Relaxed surfaces of NbPd3 (Pmmn)

Miller indices refer to the conventional cell with roughly a = 5.5 Å, b = 4.5 Å, c = 4.9 Å. A slab's termination, or an adsorbate's site, needn't be the most stable one. Unless it was free, the lattice is the bulk crystal's, which may come from another functional.

A (001) slab (6 Nb and 18 Pd atoms), relaxed in r2SCAN:
24
Lattice="4.5687 0 0 0 5.4951 0 0 0 27.8104" pbc="T T F"
Pd 3.426 2.76 7.464
Pd 3.426 5.483 7.464
Pd 1.142 1.374 8.186
Nb 1.142 4.121 8.355
Nb 3.426 1.374 9.756
Pd 3.426 4.121 9.852
Pd 1.142 0.002 10.667
Pd 1.142 2.745 10.667
Pd 3.426 0.003 12.268
Pd 3.426 2.744 12.268
Pd 1.142 1.374 13.13
Nb 1.142 4.121 13.15
Nb 3.426 1.374 14.66
Pd 3.426 4.121 14.68
Pd 1.142 2.751 15.542
Pd 1.142 5.492 15.542
Pd 3.426 2.75 17.144
Pd 3.426 5.493 17.144
Pd 1.142 1.374 17.958
Nb 1.142 4.121 18.055
Nb 3.426 1.374 19.455
Pd 3.426 4.121 19.625
Pd 1.142 0.013 20.347
Pd 1.142 2.735 20.347

A (010) slab (6 Nb and 18 Pd atoms), relaxed in r2SCAN:
24
Lattice="4.8735 0 0 0 5.4951 0 0 0 26.2016" pbc="T T F"
Pd 3.236 1.374 7.347
Pd 0.844 0.017 7.404
Pd 0.844 2.731 7.404
Nb 3.201 4.121 7.581
Nb 1.69 1.374 9.602
Pd 4.071 0.005 9.678
Pd 4.071 2.742 9.678
Pd 1.675 4.121 9.707
Pd 0.786 0.003 11.95
Pd 0.786 2.745 11.95
Pd 3.199 1.374 11.955
Nb 3.196 4.121 11.976
Nb 1.678 1.374 14.226
Pd 1.674 4.121 14.246
Pd 4.088 2.75 14.252
Pd 4.088 5.492 14.252
Pd 3.198 1.374 16.495
Pd 0.803 2.753 16.523
Pd 0.803 5.49 16.523
Nb 3.184 4.121 16.6
Nb 1.672 1.374 18.62
Pd 4.029 2.764 18.797
Pd 4.029 5.479 18.797
Pd 1.638 4.121 18.855

A (012) slab (10 Nb and 30 Pd atoms), relaxed in r2SCAN:
40
Lattice="5.4951 0 0 0 10.3557 0 0 0 23.7081" pbc="T T F"
Pd 4.121 4.122 7.385
Pd 0.025 9.49 7.439
Pd 2.723 9.49 7.439
Nb 1.374 4.278 7.612
Pd 1.374 1.581 7.673
Pd 2.754 6.605 7.681
Pd 5.488 6.605 7.681
Nb 4.121 1.399 7.875
Nb 1.374 8.274 9.539
Pd 4.121 8.262 9.476
Pd 0.007 3.098 9.556
Pd 2.741 3.098 9.556
Nb 4.121 5.535 9.764
Pd 0.015 0.366 9.908
Pd 2.733 0.366 9.908
Pd 1.374 5.556 9.863
Pd 4.121 1.976 11.723
Pd 2.755 7.149 11.664
Pd 5.488 7.149 11.664
Nb 1.374 1.978 11.776
Nb 4.121 9.559 11.932
Pd 0.007 4.389 12.044
Pd 2.741 4.389 12.044
Pd 1.374 9.561 11.986
Pd 2.762 0.816 13.8
Pd 5.48 0.816 13.8
Pd 4.121 5.982 13.845
Nb 1.374 6.002 13.944
Pd 1.374 3.275 14.232
Nb 4.121 3.264 14.169
Pd 2.754 8.44 14.152
Pd 5.488 8.44 14.152
Nb 1.374 10.138 15.833
Pd 0.007 4.933 16.027
Pd 2.741 4.933 16.027
Pd 4.121 9.956 16.036
Nb 4.121 7.26 16.096
Pd 2.772 2.047 16.27
Pd 5.47 2.047 16.27
Pd 1.374 7.415 16.323

A (101) slab (6 Nb and 18 Pd atoms), relaxed in r2SCAN:
24
Lattice="4.5687 0 0 0 7.3448 0 0 0 25.0568" pbc="T T F"
Pd 1.142 5.38 7.451
Pd 3.426 3.791 7.704
Pd 1.142 0.664 8.313
Nb 3.426 6.368 8.656
Nb 1.142 3.326 9.2
Pd 3.426 1.707 9.436
Pd 1.142 5.952 10.164
Pd 3.426 4.336 10.39
Pd 1.142 1.267 11.031
Pd 3.426 7.009 11.313
Pd 1.142 3.878 11.917
Nb 3.426 2.261 12.175
Nb 1.142 6.563 12.881
Pd 3.426 4.945 13.14
Pd 1.142 1.815 13.743
Pd 3.426 0.211 14.026
Pd 1.142 4.488 14.667
Pd 3.426 2.871 14.892
Pd 1.142 7.117 15.621
Nb 3.426 5.497 15.856
Nb 1.142 2.456 16.401
Pd 3.426 0.815 16.744
Pd 1.142 5.032 17.353
Pd 3.426 3.444 17.606
